Relaxed crystal structures

NbPt8 (I4/mmm), relaxed in r2SCAN:
{"group": "I4/mmm", "cell": {"a": 8.403, "c": 3.932}, "sites": [["Nb", "2a", 0, 0, 0], ["Pt", "8h", 0.3375, 0.3375, 0], ["Pt", "8i", 0.3299, 0, 0]]}

Pt8Cd (I4/mmm), relaxed in r2SCAN:
{"group": "I4/mmm", "cell": {"a": 8.422, "c": 3.961}, "sites": [["Pt", "8h", 0.3325, 0.3325, 0], ["Pt", "8i", 0.3337, 0, 0], ["Cd", "2a", 0, 0, 0]]}

LuPt8 (I4/mmm), relaxed in r2SCAN:
{"group": "I4/mmm", "cell": {"a": 8.473, "c": 3.985}, "sites": [["Lu", "2a", 0, 0, 0], ["Pt", "8h", 0.3326, 0.3326, 0], ["Pt", "8i", 0.3335, 0, 0]]}
